Crystal record: FrNaHgS2 (I-4m2)

FrNaHgS2 was built from FrLiHgS2 (I-4m2; itself a constructed crystal) by replacing Li by Na.

The geometry is from r2SCAN (our DFT code, 500 eV cutoff) under symmetry constraints. Single-point runs followed with the hybrid HSE06 (our DFT code). Values from PBEsol (our DFT code) and the machine-learned potential PET-MAD-S 1.6+D3(BJ) follow a separate relaxation.

Computing times, on virtual CPUs of a shared AMD EPYC server
Method | k-points | One run
r2SCAN (our DFT code) | 7×7×7 | 85 s on 1 CPU
PBEsol (our DFT code) | 7×7×7 | 43 s on 1 CPU
TASK (VASP) | 7×7×7 | not given
TPSS (VASP) | 7×7×7 | not given
HSE06 (our DFT code) | 4×4×4 | 63 s on 1 CPU
PET-MAD-S 1.6+D3(BJ) | n/a | under 1 s on 1 CPU
One run is the wall time to compute the 5-atom cell from scratch, at fixed geometry with those k-points, plus any analysis of its bands, orbitals and charges, which differs between methods.

Spin-orbit coupling is left out of the properties listed below, though the crystal holds Hg. The formation energy's elemental references include the S8 molecule.

Property | r2SCAN | HSE06 | PBEsol | PET-MAD-S 1.6+D3(BJ)
Band gap (eV) | 1.17 | 1.67 | 0.77 | n/a
Formation energy (eV/atom) | −0.953 | n/a | −0.807 | −1.006
Volume per atom (Å³) | 28.80 | n/a | 27.59 | 28.76
Bulk modulus (GPa) | n/a | n/a | 24 | 27
Harmonic-mean electron mass (m_e) | 0.202 | n/a | 0.151 | n/a
Harmonic-mean hole mass (m_e) | 0.57 | n/a | 0.39 | n/a
Shear modulus (GPa) | n/a | n/a | 14 | 16
Debye temperature from elasticity (K) | n/a | n/a | 163 | 176

In r2SCAN the gap is direct; the valence edge is mainly S p; the conduction edge is mainly Fr s, S p and Hg s. TASK in the program VASP disagrees on the harmonic-mean hole mass, giving 0.80 m_e.

At 0 K, r2SCAN finds no imaginary vibration at the zone centre.

The crystal is tetragonal, I-4m2 (No. 119), with a = 4.457 Å, c = 14.501 Å. Its sites are Na 2c (0, 1/2, 1/4); S 4e (0, 0, 0.3518); Hg 2d (1/2, 0, 1/4); Fr 2a (0, 0, 0).